Relaxed structures from a DFT study of trimethyl(pyrrolidino)silane adsorbed on TiN(111), with a full layer of NH in the places of the next N

They can include metastable forms and reference structures, such as a clean host or a free molecule. Learned potentials proposed many of the starting structures, and made any amorphous part.

A slab (C7H29N49O12SiTi48), relaxed in r2SCAN+rVV10 with the first 48 atoms held:
146
Lattice="10.3475 0 0 -5.1737 8.9612 0 0 0 34" pbc="T T F"
O 1.725 0 5
O 6.898 0 5
O -0.862 1.494 5
O 4.311 1.494 5
O 1.725 2.987 5
O 6.898 2.987 5
O -0.862 4.481 5
O 4.311 4.481 5
O -3.449 5.974 5
O 1.725 5.974 5
O -0.862 7.468 5
O 4.311 7.468 5
Ti 3.449 0 5.95
Ti 8.623 0 5.95
Ti 0.862 1.494 5.95
Ti 6.036 1.494 5.95
Ti -1.725 2.987 5.95
Ti 3.449 2.987 5.95
Ti 0.862 4.481 5.95
Ti 6.036 4.481 5.95
Ti -1.725 5.974 5.95
Ti 3.449 5.974 5.95
Ti -4.311 7.468 5.95
Ti 0.862 7.468 5.95
N 0 0 7.17
N 5.174 0 7.17
N 2.587 1.494 7.17
N 7.761 1.494 7.17
N 0 2.987 7.17
N 5.174 2.987 7.17
N -2.587 4.481 7.17
N 2.587 4.481 7.17
N 0 5.974 7.17
N 5.174 5.974 7.17
N -2.587 7.468 7.17
N 2.587 7.468 7.17
Ti 1.725 0 8.389
Ti 6.898 0 8.389
Ti -0.862 1.494 8.389
Ti 4.311 1.494 8.389
Ti 1.725 2.987 8.389
Ti 6.898 2.987 8.389
Ti -0.862 4.481 8.389
Ti 4.311 4.481 8.389
Ti -3.449 5.974 8.389
Ti 1.725 5.974 8.389
Ti -0.862 7.468 8.389
Ti 4.311 7.468 8.389
N 3.449 -0.001 9.611
N 8.623 0 9.61
N 0.863 1.493 9.61
N 6.036 1.493 9.61
N -1.725 2.988 9.611
N 3.45 2.988 9.61
N 0.862 4.482 9.611
N 6.037 4.481 9.611
N -1.725 5.975 9.612
N 3.449 5.975 9.61
N -4.311 7.468 9.611
N 0.861 7.468 9.611
Ti -0.002 0.003 10.834
Ti 5.173 0.001 10.838
Ti 2.587 1.498 10.832
Ti 7.76 1.495 10.834
Ti 0.002 2.986 10.831
Ti 5.175 2.987 10.833
Ti -2.587 4.481 10.837
Ti 2.587 4.481 10.832
Ti -0.002 5.976 10.837
Ti 5.172 5.975 10.835
Ti -2.583 7.467 10.84
Ti 2.59 7.468 10.835
N 1.725 0.002 12.047
N 1.726 2.986 12.049
N 1.726 5.975 12.048
N 6.899 0 12.051
N -0.862 1.494 12.051
N 4.311 1.494 12.051
N 6.898 2.988 12.05
N -0.865 4.484 12.051
N 4.311 4.481 12.05
N -3.446 5.973 12.055
N -0.865 7.466 12.061
N 4.31 7.468 12.053
Ti 3.451 0.004 13.289
Ti 8.622 0.001 13.289
Ti 0.867 1.497 13.283
Ti 6.043 1.503 13.28
Ti -1.717 2.989 13.278
Ti 3.455 2.99 13.282
Ti 0.868 4.479 13.269
Ti 6.041 4.484 13.282
Ti -1.726 5.985 13.314
Ti 3.446 5.977 13.289
Ti 0.858 7.473 13.282
Ti 6.032 7.468 13.275
N 0.003 0 14.347
N 5.177 0.007 14.353
N 2.586 1.492 14.36
N 7.762 1.495 14.357
N 0.002 2.99 14.353
N 5.176 2.988 14.358
N -2.585 4.478 14.36
N 2.586 4.481 14.356
N 0.006 5.967 14.353
N 5.173 5.974 14.353
N -2.594 7.473 14.359
N 2.582 7.467 14.357
H 5.2 0.046 15.366
H 2.592 1.496 15.375
H 7.767 1.485 15.372
H -0.01 3.008 15.367
H 5.17 2.982 15.373
H 7.763 4.425 15.373
H 2.577 4.465 15.371
H 0.068 5.884 15.361
H 5.168 5.932 15.366
H 2.527 7.451 15.37
H -2.736 7.568 15.363
H -5.141 8.957 15.359
H -0.792 7.347 16.381
H 4.298 7.547 16.544
H 0.728 1.457 16.707
H -3.317 5.898 16.757
H 3.406 0.369 17.305
H -1.149 5.172 17.448
C -0.852 7.353 17.471
C 4.278 7.6 17.635
C -3.002 6.314 17.723
N -3.156 7.783 17.714
C 0.583 1.358 17.786
H 0.15 7.513 17.875
H 3.346 8.091 17.931
C -1.848 8.42 17.909
H -0.362 1.843 18.044
C -1.508 6.065 17.966
H 4.241 6.576 18.018
H 1.382 1.915 18.283
Si -4.598 8.526 18.32
H 6.735 5.836 18.5
H -1.317 5.934 19.035
H -1.667 8.702 18.96
C -4.677 8.461 20.195
H 1.343 0.021 20.649
H 5.682 7.431 20.558
H 4.758 8.93 20.571

A slab (C7H29N49O12SiTi48), relaxed in r2SCAN+rVV10 with the first 48 atoms held:
146
Lattice="10.3475 0 0 -5.1737 8.9612 0 0 0 34" pbc="T T F"
O 1.725 0 5
O 6.898 0 5
O -0.862 1.494 5
O 4.311 1.494 5
O 1.725 2.987 5
O 6.898 2.987 5
O -0.862 4.481 5
O 4.311 4.481 5
O -3.449 5.974 5
O 1.725 5.974 5
O -0.862 7.468 5
O 4.311 7.468 5
Ti 3.449 0 5.95
Ti 8.623 0 5.95
Ti 0.862 1.494 5.95
Ti 6.036 1.494 5.95
Ti -1.725 2.987 5.95
Ti 3.449 2.987 5.95
Ti 0.862 4.481 5.95
Ti 6.036 4.481 5.95
Ti -1.725 5.974 5.95
Ti 3.449 5.974 5.95
Ti -4.311 7.468 5.95
Ti 0.862 7.468 5.95
N 0 0 7.17
N 5.174 0 7.17
N 2.587 1.494 7.17
N 7.761 1.494 7.17
N 0 2.987 7.17
N 5.174 2.987 7.17
N -2.587 4.481 7.17
N 2.587 4.481 7.17
N 0 5.974 7.17
N 5.174 5.974 7.17
N -2.587 7.468 7.17
N 2.587 7.468 7.17
Ti 1.725 0 8.389
Ti 6.898 0 8.389
Ti -0.862 1.494 8.389
Ti 4.311 1.494 8.389
Ti 1.725 2.987 8.389
Ti 6.898 2.987 8.389
Ti -0.862 4.481 8.389
Ti 4.311 4.481 8.389
Ti -3.449 5.974 8.389
Ti 1.725 5.974 8.389
Ti -0.862 7.468 8.389
Ti 4.311 7.468 8.389
N 3.449 0 9.611
N 8.623 0 9.611
N 0.862 1.494 9.61
N 6.036 1.494 9.609
N -1.725 2.988 9.61
N 3.449 2.988 9.61
N 0.862 4.481 9.611
N 6.036 4.482 9.611
N -1.724 5.975 9.611
N 3.449 5.975 9.611
N -4.311 7.468 9.611
N 0.862 7.468 9.611
Ti -0.001 0.002 10.835
Ti 5.176 0.003 10.834
Ti 2.586 1.498 10.834
Ti 7.76 1.494 10.832
Ti 0 2.986 10.835
Ti 5.173 2.985 10.831
Ti -2.585 4.484 10.836
Ti 2.587 4.483 10.835
Ti 0 5.976 10.837
Ti 5.174 5.977 10.836
Ti -2.587 7.465 10.838
Ti 2.587 7.467 10.834
N 1.721 0.001 12.049
N 4.313 1.496 12.05
N 6.897 2.986 12.046
N 4.309 4.481 12.049
N 6.898 0.001 12.051
N -0.862 1.493 12.05
N 1.724 2.987 12.053
N -0.864 4.485 12.053
N -3.447 5.978 12.057
N 1.725 5.975 12.051
N -0.862 7.465 12.053
N 4.312 7.468 12.053
Ti 3.455 0.005 13.267
Ti 8.623 0.004 13.28
Ti 0.864 1.497 13.289
Ti 6.038 1.501 13.288
Ti -1.723 2.987 13.274
Ti 3.452 2.992 13.288
Ti 0.863 4.482 13.279
Ti 6.036 4.488 13.268
Ti -1.727 5.98 13.312
Ti 3.447 5.98 13.286
Ti -4.307 7.471 13.295
Ti 0.863 7.473 13.282
N 2.589 1.492 14.346
N 0.002 0.001 14.361
N 5.173 0.003 14.353
N 7.76 1.497 14.357
N -0.002 2.989 14.352
N 5.176 2.992 14.355
N 2.587 4.482 14.358
N 7.756 4.472 14.352
N 0.003 5.976 14.361
N 5.17 5.972 14.353
N -2.585 7.475 14.359
N 2.585 7.47 14.358
H 2.596 1.435 15.357
H 7.759 1.484 15.371
H -0.045 3.017 15.364
H 5.195 3.02 15.369
H 7.701 4.376 15.359
H 2.577 4.461 15.373
H 5.154 5.931 15.367
H 0.049 5.963 15.374
H 2.582 7.464 15.373
H -2.568 7.633 15.365
H -0.001 8.947 15.367
H 5.14 8.942 15.375
H -1.836 5.797 16.465
H 0.932 1.595 16.576
H 4.23 1.618 16.662
H 6.072 7.286 16.776
H -0.575 7.688 17.189
C -1.819 5.929 17.549
C 1.003 1.655 17.665
C 4.101 1.69 17.745
H 6.492 5.103 17.674
N -2.58 8.162 17.702
C -3.773 7.294 17.753
H 0.995 2.713 17.945
C -1.366 7.349 17.869
H 4.071 2.751 18.01
H -1.168 5.167 17.983
H 0.1 1.201 18.084
C -3.243 5.901 18.101
H 4.988 1.261 18.218
Si 2.545 0.821 18.312
H 5.843 7.641 18.493
H -0.965 7.401 18.895
H -3.221 5.766 19.187
C 2.488 0.852 20.188
H 1.603 0.333 20.566
H 3.366 0.37 20.625
H 2.453 1.876 20.569

A slab (C7H29N49O12SiTi48), relaxed in r2SCAN+rVV10 with the first 48 atoms held:
146
Lattice="10.3475 0 0 -5.1737 8.9612 0 0 0 34" pbc="T T F"
O 1.725 0 5
O 6.898 0 5
O -0.862 1.494 5
O 4.311 1.494 5
O 1.725 2.987 5
O 6.898 2.987 5
O -0.862 4.481 5
O 4.311 4.481 5
O -3.449 5.974 5
O 1.725 5.974 5
O -0.862 7.468 5
O 4.311 7.468 5
Ti 3.449 0 5.95
Ti 8.623 0 5.95
Ti 0.862 1.494 5.95
Ti 6.036 1.494 5.95
Ti -1.725 2.987 5.95
Ti 3.449 2.987 5.95
Ti 0.862 4.481 5.95
Ti 6.036 4.481 5.95
Ti -1.725 5.974 5.95
Ti 3.449 5.974 5.95
Ti -4.311 7.468 5.95
Ti 0.862 7.468 5.95
N 0 0 7.17
N 5.174 0 7.17
N 2.587 1.494 7.17
N 7.761 1.494 7.17
N 0 2.987 7.17
N 5.174 2.987 7.17
N -2.587 4.481 7.17
N 2.587 4.481 7.17
N 0 5.974 7.17
N 5.174 5.974 7.17
N -2.587 7.468 7.17
N 2.587 7.468 7.17
Ti 1.725 0 8.389
Ti 6.898 0 8.389
Ti -0.862 1.494 8.389
Ti 4.311 1.494 8.389
Ti 1.725 2.987 8.389
Ti 6.898 2.987 8.389
Ti -0.862 4.481 8.389
Ti 4.311 4.481 8.389
Ti -3.449 5.974 8.389
Ti 1.725 5.974 8.389
Ti -0.862 7.468 8.389
Ti 4.311 7.468 8.389
N 3.449 -0.001 9.611
N 8.623 0 9.611
N 0.863 1.492 9.611
N 6.036 1.494 9.611
N -1.724 2.987 9.609
N 3.449 2.987 9.61
N 0.862 4.481 9.61
N 6.036 4.482 9.61
N -1.725 5.975 9.611
N 3.449 5.976 9.611
N -4.311 7.468 9.611
N 0.862 7.468 9.611
Ti 5.176 0.002 10.836
Ti 2.589 1.495 10.835
Ti 7.761 1.495 10.834
Ti -0.002 2.99 10.831
Ti 5.173 2.989 10.83
Ti -2.586 4.478 10.833
Ti 2.587 4.48 10.833
Ti 0.002 5.975 10.835
Ti 5.174 5.976 10.837
Ti -2.588 7.47 10.84
Ti 2.586 7.47 10.836
Ti -5.172 8.959 10.839
N -0.864 1.495 12.048
N 1.726 2.989 12.047
N 6.899 2.986 12.049
N -0.862 4.479 12.05
N 4.311 4.481 12.048
N 6.898 0 12.053
N 4.311 1.493 12.051
N -3.451 5.976 12.052
N 1.724 5.976 12.051
N -0.861 7.47 12.052
N 4.315 7.468 12.056
N -3.448 8.958 12.058
Ti 3.445 0 13.296
Ti 8.621 0.005 13.282
Ti 0.869 1.498 13.269
Ti 6.039 1.499 13.28
Ti -1.717 2.988 13.287
Ti 3.456 2.995 13.28
Ti 0.867 4.482 13.282
Ti 6.04 4.482 13.275
Ti -1.725 5.974 13.275
Ti 3.448 5.98 13.279
Ti -4.308 7.472 13.314
Ti 0.86 7.474 13.291
N -0.002 5.973 14.347
N -0.003 0.008 14.355
N 5.171 0.002 14.359
N 2.588 1.501 14.351
N 7.763 1.495 14.358
N 0.004 2.986 14.356
N 5.175 2.99 14.357
N -2.586 4.481 14.352
N 2.588 4.481 14.357
N 5.172 5.969 14.355
N -2.586 7.464 14.362
N 2.585 7.469 14.357
H 5.153 0.039 15.372
H -0.018 0.092 15.365
H 2.58 1.541 15.365
H 7.75 1.487 15.373
H 0.019 2.946 15.37
H 5.171 2.979 15.372
H 2.576 4.475 15.371
H 7.739 4.458 15.366
H -0.018 5.949 15.359
H 5.132 5.894 15.365
H -2.488 7.343 15.37
H 2.608 7.468 15.371
H 0.676 7.422 16.606
H 5.413 7.515 16.626
H -0.818 4.538 16.663
H 2.588 0.022 16.766
H 6.694 5.539 16.981
N -2.333 7.071 17.646
C -0.744 4.635 17.749
C 5.648 7.329 17.677
C 0.59 7.424 17.695
C -3.58 6.293 17.773
C -2.639 8.509 17.755
H 0.598 0.538 18.026
H 0.518 8.466 18.022
H 0.21 4.199 18.061
H 1.521 7.021 18.106
H -1.541 4.03 18.192
H 4.735 7.005 18.179
Si -0.865 6.419 18.297
C -4.065 8.572 18.296
H 3.248 0.065 18.406
H 6.713 5.764 18.737
H -4.059 8.49 19.387
C -0.875 6.473 20.174
H -0.946 7.501 20.54
H -1.72 5.916 20.586
H 0.038 6.041 20.592

The free adsorbate (C7H17NSi), relaxed in r2SCAN+rVV10:
26
C7H17NSi
Si -1.106 0.59 0.201
C -1.054 2.379 -0.333
H -0.92 2.469 -1.413
H -1.985 2.887 -0.067
H -0.239 2.921 0.152
C -2.543 -0.31 -0.584
H -2.485 -0.274 -1.674
H -2.566 -1.361 -0.287
H -3.494 0.134 -0.282
C -1.311 0.523 2.066
H -2.242 0.999 2.385
H -1.331 -0.508 2.428
H -0.489 1.034 2.574
C 2.615 -0.588 -0.804
C 2.023 -1.855 -0.193
C 0.515 -1.628 -0.336
N 0.351 -0.167 -0.324
C 1.661 0.485 -0.292
H 3.651 -0.409 -0.515
H 2.565 -0.637 -1.896
H 2.356 -2.774 -0.678
H 2.293 -1.914 0.864
H 0.146 -2.052 -1.28
H -0.039 -2.117 0.475
H 1.958 0.79 0.726
H 1.668 1.383 -0.916

A slab (C7H29N49O12SiTi48), relaxed in rev-vdW-DF2 with the first 48 atoms held:
146
Lattice="10.362 0 0 -5.181 8.9737 0 0 0 34.0476" pbc="T T F"
O 1.727 0 5.007
O 6.908 0 5.007
O -0.863 1.496 5.007
O 4.317 1.496 5.007
O 1.727 2.991 5.007
O 6.908 2.991 5.007
O -0.863 4.487 5.007
O 4.317 4.487 5.007
O -3.454 5.982 5.007
O 1.727 5.982 5.007
O -0.863 7.479 5.007
O 4.317 7.479 5.007
Ti 3.454 0 5.958
Ti 8.635 0 5.958
Ti 0.863 1.496 5.958
Ti 6.045 1.496 5.958
Ti -1.727 2.991 5.958
Ti 3.454 2.991 5.958
Ti 0.863 4.487 5.958
Ti 6.045 4.487 5.958
Ti -1.727 5.982 5.958
Ti 3.454 5.982 5.958
Ti -4.317 7.479 5.958
Ti 0.863 7.479 5.958
N 0 0 7.18
N 5.181 0 7.18
N 2.591 1.496 7.18
N 7.772 1.496 7.18
N 0 2.991 7.18
N 5.181 2.991 7.18
N -2.591 4.487 7.18
N 2.591 4.487 7.18
N 0 5.982 7.18
N 5.181 5.982 7.18
N -2.591 7.479 7.18
N 2.591 7.479 7.18
Ti 1.727 0 8.401
Ti 6.908 0 8.401
Ti -0.863 1.496 8.401
Ti 4.317 1.496 8.401
Ti 1.727 2.991 8.401
Ti 6.908 2.991 8.401
Ti -0.863 4.487 8.401
Ti 4.317 4.487 8.401
Ti -3.454 5.982 8.401
Ti 1.727 5.982 8.401
Ti -0.863 7.479 8.401
Ti 4.317 7.479 8.401
N 3.454 0 9.624
N 8.635 0.001 9.623
N 0.864 1.496 9.623
N 6.044 1.496 9.624
N -1.727 2.992 9.624
N 3.454 2.992 9.623
N 0.863 4.488 9.624
N 6.045 4.488 9.624
N -1.728 5.984 9.625
N 3.454 5.984 9.623
N -4.317 7.479 9.624
N 0.862 7.479 9.624
Ti -0.002 0.003 10.85
Ti 2.59 1.5 10.849
Ti 7.771 1.498 10.85
Ti 0.001 2.991 10.847
Ti 5.182 2.992 10.848
Ti 2.591 4.487 10.848
Ti 5.18 0.002 10.853
Ti -2.591 4.488 10.852
Ti -0.002 5.985 10.853
Ti 5.179 5.984 10.85
Ti -2.587 7.479 10.855
Ti 2.593 7.479 10.85
N 1.727 0.003 12.064
N 6.908 0.001 12.066
N -0.864 1.496 12.067
N 4.316 1.497 12.067
N 1.728 2.991 12.066
N 6.908 2.992 12.066
N -0.867 4.49 12.068
N 4.316 4.487 12.066
N -3.452 5.982 12.07
N 1.727 5.984 12.064
N -0.866 7.478 12.076
N 4.315 7.479 12.068
Ti 3.454 0.003 13.305
Ti 8.633 0.002 13.303
Ti 0.867 1.499 13.298
Ti 6.049 1.505 13.295
Ti -1.721 2.993 13.295
Ti 3.458 2.994 13.298
Ti 0.868 4.486 13.286
Ti 6.047 4.49 13.295
Ti -1.73 5.993 13.326
Ti 3.45 5.986 13.303
Ti 0.858 7.483 13.297
Ti 6.039 7.478 13.29
N 0.002 0 14.373
N 5.184 0.006 14.378
N 2.589 1.495 14.387
N 7.772 1.497 14.384
N 0.001 2.994 14.379
N 5.182 2.993 14.384
N -2.59 4.485 14.386
N 2.588 4.489 14.383
N 0.005 5.978 14.378
N 5.179 5.983 14.378
N -2.599 7.483 14.386
N 2.585 7.478 14.382
H 5.207 0.045 15.4
H 2.597 1.498 15.41
H 7.774 1.492 15.408
H -0.006 3.011 15.402
H 5.179 2.989 15.408
H 7.766 4.442 15.408
H 2.582 4.475 15.407
H 0.057 5.907 15.397
H 5.177 5.942 15.4
H 2.534 7.465 15.403
H -2.731 7.565 15.402
H -5.156 8.966 15.394
H -0.763 7.391 16.492
H 4.287 7.537 16.629
H 0.687 1.452 16.795
H -3.309 5.874 16.887
H 3.401 0.395 17.434
H -1.106 5.195 17.545
C -0.835 7.39 17.59
C 4.275 7.572 17.729
C -2.981 6.316 17.847
N -3.155 7.787 17.814
C 0.543 1.348 17.882
H 0.168 7.564 18.006
H 3.332 8.05 18.043
C -1.853 8.442 18.029
H -0.419 1.817 18.143
C -1.476 6.086 18.077
H 4.258 6.535 18.1
H 1.337 1.924 18.385
Si -4.619 8.52 18.419
H 6.784 5.838 18.646
H -1.682 8.717 19.094
H -1.273 5.944 19.151
C -4.698 8.451 20.302
H 5.688 7.412 20.667
H 4.737 8.911 20.68
H 1.328 0.012 20.762

A slab (C7H29N49O12SiTi48), relaxed in vdW-DF2 with the first 48 atoms held:
146
Lattice="10.6041 0 0 -5.3021 9.1834 0 0 0 34.8432" pbc="T T F"
O 1.768 0 5.124
O 7.069 0 5.124
O -0.883 1.531 5.124
O 4.418 1.531 5.124
O 1.768 3.061 5.124
O 7.069 3.061 5.124
O -0.883 4.592 5.124
O 4.418 4.592 5.124
O -3.535 6.122 5.124
O 1.768 6.122 5.124
O -0.883 7.653 5.124
O 4.418 7.653 5.124
Ti 3.534 0 6.098
Ti 8.837 0 6.098
Ti 0.883 1.531 6.098
Ti 6.186 1.531 6.098
Ti -1.768 3.061 6.098
Ti 3.534 3.061 6.098
Ti 0.883 4.592 6.098
Ti 6.186 4.592 6.098
Ti -1.768 6.122 6.098
Ti 3.534 6.122 6.098
Ti -4.418 7.653 6.098
Ti 0.883 7.653 6.098
N 0 0 7.348
N 5.302 0 7.348
N 2.651 1.531 7.348
N 7.953 1.531 7.348
N 0 3.061 7.348
N 5.302 3.061 7.348
N -2.651 4.592 7.348
N 2.651 4.592 7.348
N 0 6.122 7.348
N 5.302 6.122 7.348
N -2.651 7.653 7.348
N 2.651 7.653 7.348
Ti 1.768 0 8.597
Ti 7.069 0 8.597
Ti -0.883 1.531 8.597
Ti 4.418 1.531 8.597
Ti 1.768 3.061 8.597
Ti 7.069 3.061 8.597
Ti -0.883 4.592 8.597
Ti 4.418 4.592 8.597
Ti -3.535 6.122 8.597
Ti 1.768 6.122 8.597
Ti -0.883 7.653 8.597
Ti 4.418 7.653 8.597
N 3.535 0 9.848
N 8.837 0 9.847
N 0.884 1.531 9.846
N 6.186 1.531 9.847
N -1.767 3.062 9.847
N 3.535 3.062 9.847
N 0.884 4.593 9.847
N 6.187 4.593 9.848
N -1.767 6.123 9.848
N 3.535 6.123 9.847
N -4.418 7.653 9.848
N 0.883 7.653 9.848
Ti 0 0.003 11.101
Ti 5.303 0.002 11.105
Ti 2.651 1.535 11.101
Ti 7.953 1.533 11.102
Ti 0.002 3.061 11.099
Ti 5.304 3.062 11.1
Ti -2.65 4.593 11.105
Ti 2.652 4.593 11.101
Ti -0.001 6.124 11.106
Ti 5.301 6.123 11.102
Ti -2.647 7.653 11.107
Ti 2.654 7.653 11.103
N 1.768 0.002 12.342
N 7.07 0.001 12.345
N -0.883 1.532 12.345
N 4.418 1.532 12.345
N 1.769 3.061 12.344
N 7.07 3.062 12.345
N -0.885 4.593 12.346
N 4.418 4.592 12.345
N -3.533 6.122 12.348
N 1.769 6.123 12.344
N 4.418 7.653 12.346
N -0.885 7.652 12.353
Ti 3.537 0.002 13.618
Ti 8.836 0.002 13.615
Ti 0.889 1.533 13.611
Ti 6.192 1.539 13.611
Ti -1.76 3.064 13.612
Ti 3.541 3.063 13.614
Ti 0.889 4.59 13.603
Ti 6.19 4.595 13.611
Ti -1.768 6.131 13.638
Ti 3.533 6.125 13.619
Ti 0.881 7.658 13.614
Ti 6.182 7.654 13.606
N 0.002 0 14.684
N 5.305 0.005 14.692
N 2.652 1.529 14.698
N 7.955 1.531 14.697
N 0.002 3.062 14.693
N 5.304 3.062 14.697
N -2.649 4.591 14.699
N 2.651 4.592 14.696
N 0.005 6.117 14.691
N 5.302 6.122 14.692
N -2.657 7.657 14.697
N 2.648 7.653 14.696
H 0.011 0.003 15.701
H 5.32 0.032 15.711
H 2.657 1.533 15.718
H 7.954 1.528 15.717
H 0.002 3.067 15.713
H 5.302 3.06 15.717
H 2.645 4.582 15.716
H 7.947 4.562 15.719
H 0.045 6.065 15.707
H 5.305 6.096 15.711
H 2.627 7.647 15.715
H -2.746 7.718 15.712
H -0.696 7.537 16.962
H 4.506 7.721 17.079
H 0.79 1.424 17.207
H -3.301 6.031 17.35
H 3.553 0.334 17.845
H -1.094 5.348 17.997
C -0.798 7.542 18.049
C 4.499 7.762 18.171
C 0.672 1.337 18.29
C -2.973 6.467 18.302
N -3.147 7.957 18.271
C -1.457 6.23 18.532
H 4.476 6.732 18.543
H 0.188 7.712 18.487
H 3.565 8.242 18.482
C -1.823 8.617 18.463
H -0.273 1.817 18.564
H 1.477 1.909 18.762
Si -4.618 8.712 18.857
H 7.037 5.997 19.096
H -1.652 8.918 19.51
H -1.257 6.081 19.597
C -4.714 8.679 20.756
H 5.903 7.654 21.138
H 4.971 9.153 21.118
H 1.431 0.028 21.208
